Relaxed surfaces of HfMo2O6 (P21/c)

Miller indices refer to the conventional cell with roughly a = 7.6 Å, b = 4.9 Å, c = 5.7 Å, beta = 98.0°. A slab's termination, or an adsorbate's site, needn't be the most stable one. Unless it was free, the lattice is the bulk crystal's, which may come from another functional.

A (11-1) slab (8 Hf, 16 Mo and 48 O atoms), relaxed in r2SCAN:
72
Lattice="7.4863 0 0 -3.9565 8.0601 0 0 0 28.41" pbc="T T F"
O -1.239 5.366 7.472
O 5.048 2.896 7.669
O -0.45 8.025 7.682
O 6.221 0.488 8.824
Hf 4.302 1.443 8.753
O 2.342 2.361 8.907
Mo -1.848 4.258 8.915
Mo -1.047 6.653 8.875
O -2.858 7.477 8.92
O 3.766 4.853 9.029
O 0.881 5.986 9.035
O 0.007 3.424 9.075
Mo 2.781 6.567 9.154
Hf 0.512 1.418 9.288
Mo 1.843 4.3 9.339
O 5.001 2.75 10.301
O -0.36 8.046 10.331
O -1.391 5.485 10.497
O 2.91 6.744 10.991
O 0.458 1.407 11.207
O 1.901 4.222 11.178
Hf 4.907 2.765 12.318
Mo -0.348 7.957 12.263
O 5.498 0.741 12.38
O 3.013 1.903 12.374
Mo -1.269 5.667 12.413
O -2.267 7.385 12.422
O -0.697 3.664 12.529
O 4.33 4.787 12.534
O 0.647 6.243 12.454
Mo 2.51 5.652 12.618
Mo 3.347 7.955 12.553
Hf 1.158 2.752 12.735
O 0.432 1.293 13.92
O 1.861 4.216 13.928
O 2.974 6.856 14.127
O 3.687 0.063 14.283
O 4.799 2.703 14.482
O -1.258 5.626 14.49
Hf -1.985 4.167 15.675
Mo 4.15 1.267 15.792
O 2.33 2.132 15.876
O -0.129 3.255 15.881
Mo -0.643 7.024 15.857
O 6.013 0.676 15.956
Mo 0.443 1.252 15.997
O 3.647 5.016 16.036
O 1.162 6.178 16.03
O -2.515 7.594 15.988
Hf 1.753 4.154 16.092
Mo 3.051 7.022 16.147
O 4.759 2.697 17.232
O -1.285 5.512 17.203
O 3.75 0.175 17.419
O 0.565 1.434 17.913
O 1.659 4.169 18.109
O 3.063 6.933 18.079
Mo 4.817 2.619 19.071
Hf -1.338 5.501 19.122
Mo 3.879 0.352 19.256
O -0.833 3.495 19.335
O 5.779 0.933 19.375
O 2.894 2.066 19.381
Mo 0.22 0.266 19.535
Mo 1.022 2.661 19.495
O 4.318 4.558 19.503
O -1.925 7.502 19.49
O 0.439 6.431 19.586
Hf 2.358 5.476 19.657
O 1.612 4.022 20.741
O 3.153 6.954 20.728
O 0.412 1.553 20.938

A (100) slab (4 Hf, 8 Mo and 24 O atoms), relaxed in r2SCAN:
36
Lattice="4.8636 0 0 0 5.6912 0 0 0 28.8846" pbc="T T F"
O 3.681 1.333 7.626
O 3.615 4.178 7.626
Mo 4.758 2.796 8.145
Mo 2.537 5.641 8.145
O 1.403 1.8 8.83
O 1.029 4.646 8.83
O 3.359 0.11 9.936
O 3.936 2.956 9.936
Hf 2.387 1.794 10.711
Hf 0.045 4.64 10.711
O 0.886 0.653 11.496
O 1.545 3.499 11.496
O 3.428 1.891 12.544
O 3.868 4.737 12.544
Mo 4.82 0.7 13.359
Mo 2.475 3.545 13.359
O 1.089 2.266 13.905
O 1.343 5.111 13.905
O 3.775 0.282 14.979
O 3.521 3.127 14.979
Mo 0.044 1.848 15.525
Mo 2.388 4.693 15.525
O 1.436 0.656 16.34
O 0.996 3.501 16.34
O 3.977 1.894 17.388
O 3.318 4.739 17.388
Hf 2.477 0.753 18.173
Hf 4.819 3.599 18.173
O 1.505 2.437 18.949
O 0.927 5.283 18.949
O 3.46 0.747 20.054
O 3.835 3.592 20.054
Mo 2.326 2.597 20.74
Mo 0.106 5.443 20.74
O 1.183 1.214 21.259
O 1.249 4.06 21.259

A (010) slab (6 Hf, 12 Mo and 36 O atoms), relaxed in r2SCAN:
54
Lattice="5.6912 0 0 -1.048 7.4743 0 0 0 29.3371" pbc="T T F"
O 2.409 3.774 7.263
O 0.205 1.764 7.6
O 3.065 6.547 7.668
Mo 1.62 2.611 8.528
Hf 5.533 0.115 8.66
Mo 2.864 4.96 8.671
O 1.721 0.758 9.384
O 4.608 5.56 9.408
O 3.31 3.226 9.567
O 0.472 3.207 9.913
O 1.69 5.65 9.967
O 4.466 0.795 10.118
Mo 4.542 2.695 11.029
Mo 0.025 4.824 10.972
Hf 2.728 0.079 11.12
O -0.006 6.709 11.851
O 2.874 1.912 11.975
O 4.113 4.305 12.064
O 0.032 1.879 12.437
O 1.273 4.323 12.37
O 2.872 6.725 12.545
Mo 1.666 2.699 13.428
Hf 5.617 0.032 13.473
Mo 2.849 4.851 13.476
O 1.648 0.811 14.321
O 4.51 5.652 14.43
O 3.257 3.23 14.532
O 0.411 3.23 14.805
O 1.664 5.652 14.908
O 4.494 0.811 15.016
Hf 2.772 0.032 15.865
Mo 4.511 2.699 15.909
Mo 0.003 4.851 15.861
O 0.027 6.725 16.792
O 2.878 1.879 16.9
O 4.119 4.323 16.967
O 1.267 4.305 17.273
O 0.029 1.912 17.362
O 2.839 6.709 17.486
Hf 5.574 0.079 18.217
Mo 1.696 2.695 18.308
Mo 2.871 4.824 18.365
O 1.621 0.795 19.219
O 3.317 3.207 19.424
O 4.536 5.65 19.371
O 0.464 3.226 19.77
O 1.762 5.56 19.929
O 4.566 0.758 19.953
Hf 2.687 0.115 20.677
Mo 0.019 4.96 20.666
Mo 4.466 2.611 20.809
O 3.051 1.764 21.737
O 0.22 6.547 21.669
O -0.436 3.774 22.074

A (10-1) slab (6 Hf, 12 Mo and 36 O atoms), relaxed in r2SCAN:
54
Lattice="4.8636 0 0 0 8.7991 0 0 0 29.3255" pbc="T T F"
O 0.103 4.487 7.298
O 4.101 1.565 7.579
O 4.044 7.134 7.715
Mo 4.802 3.051 8.51
Mo 4.736 5.704 8.739
Hf 4.67 8.783 8.671
O 1.041 1.593 9.38
O 0.995 7.182 9.478
O 1.078 4.325 9.623
O 3.52 2.954 9.908
O 3.273 0.025 10.002
O 3.411 5.68 10.081
Mo 2.352 1.674 10.949
Mo 2.399 4.112 11.074
Hf 2.318 7.298 11.14
O 1.322 0.118 11.856
O 1.429 5.699 11.996
O 1.243 2.829 12.095
O 3.67 1.45 12.347
O 3.892 7.344 12.417
O 3.764 4.172 12.57
Mo 4.809 0.172 13.389
Mo 4.763 2.629 13.512
Hf 4.791 5.785 13.478
O 0.965 7.415 14.308
O 1.045 1.333 14.545
O 0.851 4.22 14.451
O 3.477 8.758 14.78
O 3.283 5.87 14.875
O 3.397 2.675 15.017
Hf 2.36 4.305 15.847
Mo 2.331 7.461 15.814
Mo 2.378 1.119 15.937
O 1.332 5.918 16.755
O 1.461 2.746 16.909
O 1.238 8.641 16.979
O 3.675 7.261 17.231
O 3.861 4.391 17.33
O 3.754 1.173 17.469
Hf 4.75 2.792 18.185
Mo 4.83 5.978 18.251
Mo 4.784 8.416 18.377
O 0.979 4.41 19.245
O 0.842 1.266 19.324
O 1.088 7.136 19.418
O 3.51 5.765 19.702
O 3.427 2.908 19.848
O 3.473 8.497 19.945
Mo 2.304 4.386 20.587
Hf 2.238 1.308 20.655
Mo 2.37 7.039 20.816
O 1.612 2.956 21.61
O 1.669 8.525 21.747
O 2.535 5.603 22.027
